Relaxed structures from a DFT study of MoF6 adsorbed on bare RuO2(110)

They can include metastable forms and reference structures, such as a clean host or a free molecule. Learned potentials proposed many of the starting structures, and made any amorphous part.

A slab (F6MoO72Ru36, net moment 11 μB), relaxed in r2SCAN+rVV10 with the first 36 atoms held:
115
Lattice="11.253 0 0 -4.1649 10.4539 0 0 0 30" pbc="T T F"
O 0 0 5
O 8.683 1.742 5
O 6.114 3.484 5
O 3.544 5.227 5
O 0.975 6.969 5
O -1.594 8.711 5
O 2.367 0.725 6.229
Ru 4.341 0.871 6.229
Ru 9.967 0.871 6.229
O 6.316 1.017 6.229
O -0.202 2.467 6.229
Ru 1.772 2.613 6.229
Ru 7.398 2.613 6.229
O 3.747 2.759 6.229
O 8.481 4.21 6.229
Ru -0.797 4.356 6.229
Ru 4.829 4.356 6.229
O 1.177 4.501 6.229
O 5.911 5.952 6.229
Ru 2.26 6.098 6.229
Ru 7.886 6.098 6.229
O -1.392 6.244 6.229
O 3.342 7.694 6.229
Ru -0.31 7.84 6.229
Ru 5.316 7.84 6.229
O 7.29 7.986 6.229
O 0.773 9.436 6.229
Ru -2.879 9.582 6.229
Ru 2.747 9.582 6.229
O 4.721 9.728 6.229
O 0 0 7.457
O 8.683 1.742 7.457
O 6.114 3.484 7.457
O 3.544 5.227 7.457
O 0.975 6.969 7.457
O -1.594 8.711 7.457
O 4.342 0.87 8.1
O 1.77 2.615 8.103
O -0.8 4.358 8.108
O 7.889 6.096 8.108
O 5.318 7.839 8.103
O 2.746 9.583 8.1
Ru 5.627 0 9.326
Ru 3.057 1.742 9.322
Ru 0.479 3.49 9.332
Ru -2.082 5.227 9.345
Ru 6.61 6.963 9.332
Ru 4.032 8.711 9.322
Ru 0 0 9.414
O 1.975 0.147 9.374
O 6.708 1.595 9.378
Ru 8.683 1.741 9.415
O -0.596 1.889 9.377
O 4.139 3.338 9.375
Ru 6.113 3.484 9.415
O 8.089 3.631 9.382
O 1.569 5.081 9.377
Ru 3.544 5.227 9.414
O 5.52 5.372 9.377
O -1 6.823 9.382
Ru 0.976 6.97 9.415
O 2.95 7.115 9.375
O 7.684 8.565 9.377
Ru -1.595 8.712 9.415
O 0.38 8.858 9.378
O 5.114 10.307 9.375
O 4.342 0.871 10.567
O 1.772 2.614 10.559
O -0.792 4.352 10.595
O 7.881 6.101 10.595
O 5.317 7.84 10.559
O 2.747 9.582 10.567
O 0 0 11.334
O 8.682 1.733 11.334
O 6.106 3.48 11.334
O 3.544 5.227 11.334
O 0.983 6.973 11.334
O -1.594 8.72 11.334
Ru 4.341 0.872 12.419
Ru 1.77 2.615 12.408
Ru 5.319 7.839 12.408
Ru 2.748 9.582 12.419
Ru -0.8 4.357 12.478
Ru 7.888 6.096 12.477
O 2.378 0.746 12.615
O 6.303 0.997 12.617
O -0.184 2.478 12.591
Ru 7.401 2.616 12.647
O 3.731 2.741 12.615
O 8.487 4.218 12.554
O 1.174 4.481 12.591
O 5.915 5.973 12.591
O -1.399 6.235 12.554
O 3.358 7.712 12.615
Ru -0.312 7.837 12.647
O 7.273 7.975 12.591
O 0.785 9.456 12.617
O 4.71 9.707 12.615
Ru 9.973 0.872 12.659
Ru 4.829 4.361 12.66
Ru 2.26 6.093 12.659
Ru -2.885 9.581 12.66
O 0 -0.001 13.773
O 8.686 1.734 13.756
O 6.105 3.483 13.756
O 3.544 5.227 13.773
O 0.983 6.97 13.756
O -1.597 8.72 13.756
F -0.855 4.394 14.541
F 7.944 6.059 14.541
F 8.161 3.736 15.686
F -1.071 6.716 15.688
Mo -2.083 5.227 15.941
F -0.985 4.481 17.216
F 8.071 5.971 17.215

A slab (F6MoO72Ru36, net moment 11 μB), relaxed in r2SCAN+rVV10 with the first 36 atoms held:
115
Lattice="11.253 0 0 -4.1649 10.4539 0 0 0 30" pbc="T T F"
O 0 0 5
O 8.683 1.742 5
O 6.114 3.484 5
O 3.544 5.227 5
O 0.975 6.969 5
O -1.594 8.711 5
O 2.367 0.725 6.229
Ru 4.341 0.871 6.229
Ru 9.967 0.871 6.229
O 6.316 1.017 6.229
O -0.202 2.467 6.229
Ru 1.772 2.613 6.229
Ru 7.398 2.613 6.229
O 3.747 2.759 6.229
O 8.481 4.21 6.229
Ru -0.797 4.356 6.229
Ru 4.829 4.356 6.229
O 1.177 4.501 6.229
O 5.911 5.952 6.229
Ru 2.26 6.098 6.229
Ru 7.886 6.098 6.229
O -1.392 6.244 6.229
O 3.342 7.694 6.229
Ru -0.31 7.84 6.229
Ru 5.316 7.84 6.229
O 7.29 7.986 6.229
O 0.773 9.436 6.229
Ru -2.879 9.582 6.229
Ru 2.747 9.582 6.229
O 4.721 9.728 6.229
O 0 0 7.457
O 8.683 1.742 7.457
O 6.114 3.484 7.457
O 3.544 5.227 7.457
O 0.975 6.969 7.457
O -1.594 8.711 7.457
O 4.342 0.87 8.1
O 1.77 2.615 8.103
O -0.801 4.358 8.108
O 7.889 6.096 8.108
O 5.318 7.839 8.103
O 2.746 9.583 8.1
Ru 5.627 0 9.326
Ru 3.057 1.742 9.322
Ru 0.479 3.49 9.332
Ru -2.082 5.227 9.345
Ru 6.61 6.963 9.332
Ru 4.032 8.711 9.322
Ru 0 0 9.414
O 1.975 0.147 9.375
O 6.708 1.595 9.378
Ru 8.683 1.741 9.415
O -0.596 1.889 9.377
O 4.139 3.338 9.375
Ru 6.113 3.484 9.415
O 8.089 3.631 9.382
O 1.569 5.081 9.377
Ru 3.544 5.227 9.414
O 5.52 5.372 9.377
O -1 6.823 9.382
Ru 0.976 6.97 9.415
O 2.95 7.115 9.375
O 7.684 8.565 9.377
Ru -1.595 8.712 9.415
O 0.38 8.858 9.378
O 5.114 10.307 9.375
O 4.342 0.871 10.567
O 1.772 2.614 10.559
O -0.793 4.352 10.595
O 7.881 6.101 10.595
O 5.317 7.84 10.559
O 2.747 9.582 10.567
O 0 0 11.334
O 8.682 1.733 11.334
O 6.106 3.48 11.334
O 3.544 5.227 11.334
O 0.983 6.973 11.334
O -1.594 8.72 11.334
Ru 4.341 0.872 12.419
Ru 1.77 2.615 12.408
Ru 5.319 7.839 12.408
Ru 2.748 9.582 12.419
Ru -0.8 4.357 12.477
Ru 7.888 6.096 12.477
O 2.378 0.746 12.615
O 6.303 0.997 12.617
O -0.184 2.478 12.591
Ru 7.401 2.617 12.647
O 3.731 2.741 12.615
O 8.487 4.218 12.554
O 1.174 4.481 12.592
O 5.915 5.973 12.591
O -1.398 6.235 12.554
O 3.358 7.712 12.615
Ru -0.312 7.837 12.647
O 7.273 7.976 12.591
O 0.785 9.456 12.617
O 4.71 9.707 12.615
Ru 9.973 0.872 12.66
Ru 4.829 4.361 12.66
Ru 2.26 6.093 12.66
Ru -2.885 9.581 12.659
O 0 0 13.773
O 8.686 1.734 13.756
O 6.105 3.484 13.756
O 3.544 5.227 13.773
O 0.984 6.97 13.756
O -1.597 8.72 13.756
F -0.856 4.394 14.541
F 7.944 6.06 14.541
F 8.159 3.739 15.687
F -1.07 6.716 15.685
Mo -2.082 5.228 15.941
F -0.984 4.481 17.215
F 8.076 5.974 17.217

A slab (F6MoO72Ru36, net moment 9.3 μB), relaxed in r2SCAN+rVV10 with the first 36 atoms held:
115
Lattice="11.253 0 0 -4.1649 10.4539 0 0 0 30" pbc="T T F"
O 0 0 5
O 8.683 1.742 5
O 6.114 3.484 5
O 3.544 5.227 5
O 0.975 6.969 5
O -1.594 8.711 5
O 2.367 0.725 6.229
Ru 4.341 0.871 6.229
Ru 9.967 0.871 6.229
O 6.316 1.017 6.229
O -0.202 2.467 6.229
Ru 1.772 2.613 6.229
Ru 7.398 2.613 6.229
O 3.747 2.759 6.229
O 8.481 4.21 6.229
Ru -0.797 4.356 6.229
Ru 4.829 4.356 6.229
O 1.177 4.501 6.229
O 5.911 5.952 6.229
Ru 2.26 6.098 6.229
Ru 7.886 6.098 6.229
O -1.392 6.244 6.229
O 3.342 7.694 6.229
Ru -0.31 7.84 6.229
Ru 5.316 7.84 6.229
O 7.29 7.986 6.229
O 0.773 9.436 6.229
Ru -2.879 9.582 6.229
Ru 2.747 9.582 6.229
O 4.721 9.728 6.229
O 0 0 7.457
O 8.683 1.742 7.457
O 6.114 3.484 7.457
O 3.544 5.227 7.457
O 0.975 6.969 7.457
O -1.594 8.711 7.457
O 4.345 0.871 8.102
O 1.777 2.619 8.105
O -0.791 4.363 8.102
O 7.89 6.105 8.104
O 5.314 7.844 8.101
O 2.746 9.582 8.103
Ru 5.627 0 9.33
Ru 3.06 1.742 9.327
Ru 0.481 3.494 9.334
Ru -2.07 5.224 9.332
Ru 6.599 6.973 9.324
Ru 4.031 8.712 9.33
Ru -0.002 0.007 9.411
O 1.974 0.149 9.375
O 6.712 1.595 9.375
Ru 8.685 1.745 9.411
O -0.595 1.895 9.363
O 4.145 3.339 9.387
Ru 6.121 3.485 9.41
O 8.095 3.632 9.362
O 1.571 5.084 9.391
Ru 3.547 5.229 9.412
O 5.523 5.373 9.372
O -0.997 6.825 9.391
Ru 0.977 6.973 9.429
O 2.952 7.117 9.382
O 7.683 8.571 9.388
Ru -1.593 8.715 9.415
O 0.381 8.861 9.381
O 5.112 10.309 9.376
O 4.343 0.867 10.577
O 1.773 2.607 10.559
O -0.809 4.338 10.594
O 7.879 6.096 10.552
O 5.313 7.841 10.575
O 2.746 9.583 10.575
O -0.013 0.035 11.331
O 8.693 1.756 11.334
O 6.15 3.483 11.329
O 3.583 5.244 11.34
O 0.988 6.993 11.349
O -1.589 8.754 11.347
Ru 4.351 0.874 12.432
Ru 1.785 2.638 12.408
Ru 7.895 6.12 12.398
Ru 5.316 7.853 12.431
Ru 2.753 9.594 12.426
Ru -0.776 4.394 12.496
O 1.206 4.511 12.489
O -1.408 6.275 12.486
O 2.381 0.771 12.622
O 6.315 1.005 12.628
O -0.169 2.514 12.618
O 3.754 2.745 12.594
O 8.504 4.258 12.607
O 5.945 5.982 12.618
Ru 2.296 6.084 12.597
O 3.344 7.717 12.635
Ru -0.34 7.853 12.605
O 7.276 7.989 12.594
O 0.791 9.441 12.648
O 4.709 9.726 12.626
Ru 9.977 0.903 12.673
Ru 7.424 2.631 12.672
Ru 4.872 4.349 12.662
Ru -2.898 9.622 12.665
O 3.613 5.212 13.717
O -1.637 8.768 13.726
O 11.233 0.029 13.793
O 8.698 1.765 13.795
O 6.148 3.477 13.792
O 0.873 6.814 13.912
F -0.683 4.605 14.45
F 1.559 4.5 15.282
F -1.065 6.81 15.384
Mo 0.604 6.052 15.675
F 2.37 6.617 15.858
F -0.196 4.936 16.898
F 0.537 7.269 17.06

A slab (F6MoO72Ru36, net moment 9.5 μB), relaxed in r2SCAN+rVV10 with the first 36 atoms held:
115
Lattice="11.253 0 0 -4.1649 10.4539 0 0 0 30" pbc="T T F"
O 0 0 5
O 8.683 1.742 5
O 6.114 3.484 5
O 3.544 5.227 5
O 0.975 6.969 5
O -1.594 8.711 5
O 2.367 0.725 6.229
Ru 4.341 0.871 6.229
Ru 9.967 0.871 6.229
O 6.316 1.017 6.229
O -0.202 2.467 6.229
Ru 1.772 2.613 6.229
Ru 7.398 2.613 6.229
O 3.747 2.759 6.229
O 8.481 4.21 6.229
Ru -0.797 4.356 6.229
Ru 4.829 4.356 6.229
O 1.177 4.501 6.229
O 5.911 5.952 6.229
Ru 2.26 6.098 6.229
Ru 7.886 6.098 6.229
O -1.392 6.244 6.229
O 3.342 7.694 6.229
Ru -0.31 7.84 6.229
Ru 5.316 7.84 6.229
O 7.29 7.986 6.229
O 0.773 9.436 6.229
Ru -2.879 9.582 6.229
Ru 2.747 9.582 6.229
O 4.721 9.728 6.229
O 0 0 7.457
O 8.683 1.742 7.457
O 6.114 3.484 7.457
O 3.544 5.227 7.457
O 0.975 6.969 7.457
O -1.594 8.711 7.457
O 4.343 0.873 8.103
O 1.77 2.611 8.101
O -0.799 4.351 8.1
O 7.88 6.097 8.103
O 5.317 7.843 8.108
O 2.754 9.583 8.107
Ru 3.056 1.742 9.326
Ru 0.485 3.482 9.328
Ru 9.169 5.223 9.321
Ru 6.587 6.978 9.339
Ru 4.041 8.708 9.345
Ru 1.47 10.452 9.328
Ru 0.002 0 9.408
O 1.978 0.143 9.38
O 6.709 1.597 9.383
Ru 8.684 1.742 9.425
O -0.595 1.887 9.385
O 4.136 3.34 9.38
Ru 6.112 3.485 9.407
O 8.086 3.63 9.382
O 1.564 5.079 9.369
Ru 3.539 5.228 9.411
O 5.513 5.375 9.382
O -0.999 6.819 9.366
Ru 0.974 6.968 9.408
O 2.949 7.118 9.373
O 7.686 8.564 9.382
Ru -1.591 8.708 9.41
O 0.384 8.857 9.368
O 5.116 10.306 9.387
O 4.343 0.873 10.561
O 1.769 2.612 10.572
O -0.8 4.354 10.57
O 7.887 6.094 10.558
O 5.323 7.839 10.613
O 2.744 9.586 10.581
O 8.685 1.749 11.345
O 6.095 3.497 11.348
O 3.515 5.228 11.33
O 0.965 6.964 11.331
O -1.573 8.695 11.331
O -4.138 10.451 11.346
Ru 4.344 0.878 12.413
Ru 1.766 2.611 12.424
Ru -0.804 4.354 12.423
Ru 7.879 6.096 12.402
Ru 2.753 9.587 12.446
O 3.344 7.713 12.545
Ru 5.317 7.846 12.548
O 4.724 9.741 12.535
O 2.391 0.741 12.618
Ru 10.009 0.838 12.57
O 6.309 1.023 12.558
O -0.204 2.473 12.609
Ru 7.348 2.64 12.577
O 3.719 2.746 12.623
O 8.477 4.213 12.6
O 1.152 4.479 12.635
O 5.921 5.963 12.583
O -1.412 6.22 12.629
O 7.307 7.959 12.593
O 0.788 9.463 12.588
Ru 4.797 4.382 12.671
Ru 2.254 6.112 12.66
Ru -0.298 7.84 12.669
Ru -2.845 9.557 12.669
O 6.059 3.51 13.737
O -4.109 10.427 13.726
O 3.515 5.248 13.788
O 0.976 6.977 13.793
O -1.555 8.704 13.8
F 8.672 1.735 13.884
F 5.292 7.868 14.431
F 2.792 9.562 14.548
O 5.147 10.307 15.961
F 6.728 1.08 16.058
Mo 3.565 10 16.295
F 3.301 8.215 16.627
F 3.476 10.304 18.105

A slab (F6MoO72Ru36, net moment 6.2 μB), relaxed in rev-vdW-DF2 with the first 36 atoms held:
115
Lattice="11.316 0 0 -4.1882 10.5124 0 0 0 30.168" pbc="T T F"
O 0 0 5.028
O 8.732 1.752 5.028
O 6.148 3.503 5.028
O 3.564 5.256 5.028
O 0.981 7.008 5.028
O -1.603 8.76 5.028
O 2.38 0.729 6.264
Ru 4.365 0.876 6.264
Ru 10.023 0.876 6.264
O 6.351 1.023 6.264
O -0.203 2.481 6.264
Ru 1.782 2.628 6.264
Ru 7.439 2.628 6.264
O 3.768 2.775 6.264
O 8.528 4.234 6.264
Ru -0.802 4.38 6.264
Ru 4.856 4.38 6.264
O 1.184 4.526 6.264
O 5.944 5.985 6.264
Ru 2.273 6.132 6.264
Ru 7.93 6.132 6.264
O -1.4 6.279 6.264
O 3.361 7.737 6.264
Ru -0.312 7.884 6.264
Ru 5.346 7.884 6.264
O 7.331 8.031 6.264
O 0.777 9.489 6.264
Ru -2.895 9.636 6.264
Ru 2.762 9.636 6.264
O 4.747 9.783 6.264
O 0 0 7.499
O 8.732 1.752 7.499
O 6.148 3.503 7.499
O 3.564 5.256 7.499
O 0.981 7.008 7.499
O -1.603 8.76 7.499
O 4.366 0.875 8.158
O 1.781 2.629 8.161
O -0.805 4.382 8.166
O 7.933 6.13 8.166
O 5.348 7.883 8.161
O 2.762 9.636 8.158
Ru 5.658 0 9.374
O 1.981 0.139 9.426
O 6.752 1.613 9.429
Ru 3.074 1.752 9.371
O -0.604 1.891 9.428
O 4.167 3.365 9.426
Ru 0.483 3.508 9.38
O 8.128 3.643 9.431
O 1.583 5.117 9.428
Ru -2.094 5.256 9.389
O 5.545 5.395 9.427
O -1 6.869 9.431
Ru 6.645 7.003 9.38
O 2.961 7.147 9.426
O 7.732 8.62 9.427
Ru 4.054 8.76 9.371
O 0.376 8.899 9.429
O 5.148 10.373 9.426
Ru 0 0 9.453
Ru 8.732 1.751 9.453
Ru 6.147 3.503 9.453
Ru 3.564 5.256 9.453
Ru 0.981 7.008 9.453
Ru -1.604 8.761 9.453
O 4.366 0.876 10.602
O 1.781 2.629 10.597
O -0.797 4.376 10.627
O 7.925 6.135 10.627
O 5.348 7.883 10.597
O 2.762 9.636 10.602
O 0 0 11.384
O 8.733 1.745 11.382
O 6.142 3.502 11.382
O 3.564 5.256 11.384
O 0.986 7.01 11.382
O -1.605 8.767 11.382
Ru 4.364 0.877 12.478
Ru 1.778 2.63 12.472
Ru -0.807 4.383 12.526
Ru 7.935 6.129 12.525
Ru 5.35 7.882 12.472
Ru 2.764 9.635 12.478
O 2.393 0.756 12.628
O 6.335 0.997 12.624
O -0.184 2.502 12.615
O 3.747 2.753 12.628
O 8.539 4.248 12.574
O 1.171 4.501 12.615
O 5.957 6.011 12.615
O -1.411 6.263 12.574
O 3.381 7.759 12.628
O 7.312 8.01 12.615
O 0.794 9.515 12.624
O 4.735 9.755 12.628
Ru 10.03 0.878 12.698
Ru 7.442 2.63 12.683
Ru 4.856 4.386 12.699
Ru 2.272 6.126 12.699
Ru -0.314 7.882 12.683
Ru -2.901 9.634 12.699
O 0 -0.001 13.792
O 8.727 1.742 13.768
O 6.141 3.495 13.769
O 3.564 5.256 13.792
O 0.987 7.017 13.768
O -1.599 8.77 13.769
F -0.892 4.441 14.635
F 8.02 6.071 14.635
F 8.199 3.746 15.836
F -1.07 6.764 15.837
Mo -2.095 5.256 16.035
F -0.993 4.508 17.319
F 8.119 6.003 17.318

A slab (F6MoO72Ru36, net moment 6.7 μB), relaxed in vdW-DF2 with the first 36 atoms held:
115
Lattice="11.6063 0 0 -4.2956 10.7821 0 0 0 30.942" pbc="T T F"
O 0 0 5.157
O 8.956 1.797 5.157
O 6.306 3.593 5.157
O 3.655 5.391 5.157
O 1.006 7.188 5.157
O -1.644 8.985 5.157
O 2.441 0.748 6.425
Ru 4.477 0.898 6.425
Ru 10.28 0.898 6.425
O 6.514 1.049 6.425
O -0.208 2.545 6.425
Ru 1.828 2.695 6.425
Ru 7.63 2.695 6.425
O 3.865 2.846 6.425
O 8.747 4.342 6.425
Ru -0.822 4.493 6.425
Ru 4.981 4.493 6.425
O 1.214 4.642 6.425
O 6.097 6.139 6.425
Ru 2.331 6.29 6.425
Ru 8.134 6.29 6.425
O -1.436 6.44 6.425
O 3.447 7.936 6.425
Ru -0.32 8.086 6.425
Ru 5.483 8.086 6.425
O 7.519 8.237 6.425
O 0.797 9.732 6.425
Ru -2.969 9.883 6.425
Ru 2.833 9.883 6.425
O 4.869 10.034 6.425
O 0 0 7.691
O 8.956 1.797 7.691
O 6.306 3.593 7.691
O 3.655 5.391 7.691
O 1.006 7.188 7.691
O -1.644 8.985 7.691
O 4.478 0.898 8.368
O 1.827 2.696 8.371
O -0.825 4.494 8.378
O 8.136 6.288 8.378
O 5.484 8.085 8.371
O 2.833 9.884 8.368
Ru 5.803 0 9.621
Ru 3.153 1.797 9.617
Ru 0.495 3.599 9.627
Ru -2.147 5.391 9.637
Ru 6.816 7.182 9.627
Ru 4.158 8.985 9.617
Ru 0 0 9.696
O 2.034 0.147 9.668
O 6.923 1.651 9.671
Ru 8.956 1.796 9.697
O -0.617 1.943 9.67
O 4.272 3.447 9.668
Ru 6.305 3.593 9.697
O 8.339 3.739 9.675
O 1.621 5.245 9.671
Ru 3.656 5.391 9.697
O 5.69 5.536 9.67
O -1.028 7.042 9.675
Ru 1.006 7.188 9.697
O 3.039 7.334 9.668
O 7.929 8.838 9.67
Ru -1.645 8.986 9.697
O 0.388 9.13 9.671
O 5.278 10.635 9.668
O 4.478 0.898 10.887
O 1.826 2.696 10.882
O -0.816 4.488 10.912
O 8.127 6.294 10.912
O 5.485 8.085 10.882
O 2.833 9.883 10.887
O 0 0 11.672
O 8.956 1.789 11.67
O 6.299 3.591 11.67
O 3.656 5.391 11.673
O 1.012 7.191 11.67
O -1.645 8.992 11.67
Ru 4.477 0.899 12.805
Ru 1.824 2.698 12.798
Ru 5.487 8.084 12.798
Ru 2.834 9.882 12.805
O 8.757 4.356 12.903
Ru -0.828 4.496 12.855
Ru 8.139 6.286 12.854
O -1.446 6.426 12.903
O 2.455 0.777 12.97
Ru 10.288 0.9 13.036
O 6.498 1.024 12.963
O -0.186 2.564 12.953
Ru 7.633 2.699 13.009
O 3.841 2.823 12.97
Ru 4.98 4.499 13.036
O 1.204 4.614 12.953
O 6.107 6.167 12.953
Ru 2.332 6.283 13.036
O 3.47 7.959 12.97
Ru -0.322 8.083 13.009
O 7.497 8.217 12.953
O 0.813 9.757 12.963
Ru -2.977 9.882 13.036
O 4.856 10.004 12.97
O 8.958 1.788 14.122
O 6.297 3.592 14.122
O 1.014 7.19 14.122
O -1.647 8.994 14.122
O 0 -0.001 14.16
O 3.656 5.391 14.16
F -0.914 4.554 15.009
F 8.225 6.228 15.009
F 8.421 3.86 16.223
F -1.109 6.92 16.224
Mo -2.148 5.391 16.44
F -1.028 4.63 17.747
F 8.337 6.15 17.746

A slab (F6MoO72Ru36, net moment 3.5 μB), relaxed in rev-vdW-DF2 with the first 36 atoms held:
115
Lattice="11.316 0 0 -4.1882 10.5124 0 0 0 30.168" pbc="T T F"
O 0 0 5.028
O 8.732 1.752 5.028
O 6.148 3.503 5.028
O 3.564 5.256 5.028
O 0.981 7.008 5.028
O -1.603 8.76 5.028
O 2.38 0.729 6.264
Ru 4.365 0.876 6.264
Ru 10.023 0.876 6.264
O 6.351 1.023 6.264
O -0.203 2.481 6.264
Ru 1.782 2.628 6.264
Ru 7.439 2.628 6.264
O 3.768 2.775 6.264
O 8.528 4.234 6.264
Ru -0.802 4.38 6.264
Ru 4.856 4.38 6.264
O 1.184 4.526 6.264
O 5.944 5.985 6.264
Ru 2.273 6.132 6.264
Ru 7.93 6.132 6.264
O -1.4 6.279 6.264
O 3.361 7.737 6.264
Ru -0.312 7.884 6.264
Ru 5.346 7.884 6.264
O 7.331 8.031 6.264
O 0.777 9.489 6.264
Ru -2.895 9.636 6.264
Ru 2.762 9.636 6.264
O 4.747 9.783 6.264
O 0 0 7.499
O 8.732 1.752 7.499
O 6.148 3.503 7.499
O 3.564 5.256 7.499
O 0.981 7.008 7.499
O -1.603 8.76 7.499
O 4.367 0.875 8.161
O 1.781 2.627 8.158
O -0.803 4.377 8.158
O 7.927 6.132 8.162
O 5.345 7.884 8.167
O 2.766 9.636 8.166
Ru -0.001 0.001 9.449
O 1.981 0.139 9.428
O 6.754 1.611 9.432
Ru 3.073 1.751 9.374
O -0.605 1.892 9.432
O 4.167 3.363 9.427
Ru 0.488 3.503 9.377
O 8.13 3.641 9.431
O 1.58 5.117 9.426
Ru 3.56 5.256 9.446
Ru 9.221 5.254 9.372
O 5.543 5.396 9.43
O -0.999 6.866 9.424
Ru 6.625 7.016 9.387
O 2.96 7.149 9.427
O 7.73 8.621 9.429
Ru -1.602 8.758 9.446
Ru 4.062 8.756 9.391
O 0.379 8.898 9.425
O 5.146 10.372 9.433
Ru 1.478 10.508 9.377
Ru 8.733 1.751 9.458
Ru 6.148 3.503 9.451
Ru 0.98 7.007 9.457
O 4.37 0.879 10.597
O 1.777 2.624 10.605
O -0.802 4.381 10.606
O 7.927 6.128 10.595
O 5.35 7.887 10.645
O 2.764 9.637 10.619
O 8.732 1.754 11.401
O 6.134 3.515 11.398
O 3.546 5.258 11.373
O 0.979 7.008 11.389
O -1.59 8.748 11.375
O -4.171 10.507 11.394
Ru 4.373 0.881 12.473
Ru 1.777 2.626 12.482
Ru -0.805 4.379 12.483
Ru 7.926 6.128 12.468
Ru 2.765 9.636 12.507
O 2.407 0.752 12.63
Ru 10.056 0.844 12.635
O 6.343 1.015 12.588
O -0.204 2.495 12.62
Ru 7.403 2.647 12.641
O 3.745 2.752 12.632
O 8.538 4.241 12.616
O 1.166 4.499 12.639
O 5.963 6.009 12.595
O -1.425 6.255 12.636
O 3.38 7.759 12.579
Ru 5.349 7.89 12.586
O 7.331 7.999 12.597
O 0.786 9.523 12.606
O 4.739 9.778 12.574
Ru 4.829 4.408 12.697
Ru 2.287 6.137 12.691
Ru -0.322 7.897 12.698
Ru -2.865 9.611 12.696
O 6.122 3.515 13.734
O 0.978 7.007 13.739
O -4.159 10.502 13.726
O 3.55 5.249 13.824
O -1.593 8.768 13.845
F 8.729 1.747 13.982
F 5.352 7.894 14.492
F 2.759 9.61 14.638
F 6.628 1.02 16.235
O 5.043 10.296 16.171
Mo 3.438 9.977 16.445
F 3.165 8.167 16.703
F 3.297 10.216 18.274

A slab (F6MoO72Ru36, net moment 7.2 μB), relaxed in vdW-DF2 with the first 36 atoms held:
115
Lattice="11.6063 0 0 -4.2956 10.7821 0 0 0 30.942" pbc="T T F"
O 0 0 5.157
O 8.956 1.797 5.157
O 6.306 3.593 5.157
O 3.655 5.391 5.157
O 1.006 7.188 5.157
O -1.644 8.985 5.157
O 2.441 0.748 6.425
Ru 4.477 0.898 6.425
Ru 10.28 0.898 6.425
O 6.514 1.049 6.425
O -0.208 2.545 6.425
Ru 1.828 2.695 6.425
Ru 7.63 2.695 6.425
O 3.865 2.846 6.425
O 8.747 4.342 6.425
Ru -0.822 4.493 6.425
Ru 4.981 4.493 6.425
O 1.214 4.642 6.425
O 6.097 6.139 6.425
Ru 2.331 6.29 6.425
Ru 8.134 6.29 6.425
O -1.436 6.44 6.425
O 3.447 7.936 6.425
Ru -0.32 8.086 6.425
Ru 5.483 8.086 6.425
O 7.519 8.237 6.425
O 0.797 9.732 6.425
Ru -2.969 9.883 6.425
Ru 2.833 9.883 6.425
O 4.869 10.034 6.425
O 0 0 7.691
O 8.956 1.797 7.691
O 6.306 3.593 7.691
O 3.655 5.391 7.691
O 1.006 7.188 7.691
O -1.644 8.985 7.691
O 4.479 0.899 8.371
O 1.826 2.694 8.369
O -0.823 4.49 8.369
O 8.131 6.289 8.372
O 5.484 8.088 8.379
O 2.836 9.884 8.377
Ru 3.153 1.797 9.619
Ru 0.501 3.593 9.623
Ru 9.457 5.39 9.617
Ru 6.795 7.198 9.635
Ru 4.167 8.981 9.64
Ru 1.516 10.778 9.624
Ru 0 0.001 9.688
O 2.036 0.145 9.669
O 6.926 1.65 9.675
Ru 8.957 1.797 9.707
O -0.619 1.944 9.675
O 4.271 3.448 9.669
Ru 6.306 3.594 9.69
O 8.34 3.739 9.674
O 1.619 5.245 9.668
Ru 3.653 5.391 9.694
O 5.686 5.54 9.672
O -1.028 7.04 9.666
Ru 1.005 7.188 9.696
O 3.04 7.336 9.671
O 7.927 8.839 9.671
Ru -1.643 8.984 9.694
O 0.391 9.131 9.668
O 5.277 10.636 9.678
O 4.481 0.902 10.881
O 1.824 2.693 10.889
O -0.824 4.492 10.89
O 8.131 6.287 10.879
O 5.488 8.088 10.931
O 2.835 9.886 10.903
O 8.957 1.801 11.695
O 6.289 3.608 11.679
O 3.644 5.389 11.665
O 1.002 7.187 11.672
O -1.637 8.979 11.668
O -4.274 10.775 11.675
Ru 4.484 0.904 12.801
Ru 1.823 2.695 12.808
Ru -0.827 4.488 12.81
Ru 8.13 6.287 12.792
Ru 2.838 9.889 12.832
O 6.505 1.05 12.919
O 8.751 4.348 12.949
O 6.12 6.16 12.938
O 3.46 7.961 12.914
Ru 5.485 8.093 12.925
O 7.522 8.203 12.942
O 0.809 9.769 12.944
O 4.866 10.037 12.905
O 2.469 0.774 12.974
Ru 10.322 0.862 12.956
O -0.21 2.553 12.954
Ru 7.583 2.723 12.964
O 3.842 2.821 12.973
Ru 4.962 4.515 13.036
O 1.192 4.616 12.978
Ru 2.334 6.304 13.019
O -1.46 6.411 12.974
Ru -0.314 8.09 13.031
Ru -2.948 9.862 13.035
O 6.274 3.609 14.108
O 3.646 5.391 14.144
O 1.004 7.191 14.134
O -4.26 10.77 14.093
O -1.631 8.99 14.166
F 8.952 1.793 14.32
F 5.481 8.105 14.867
F 2.842 9.871 15.018
O 5.208 10.598 16.488
F 6.878 1.102 16.582
Mo 3.59 10.302 16.823
F 3.308 8.475 17.152
F 3.498 10.607 18.676
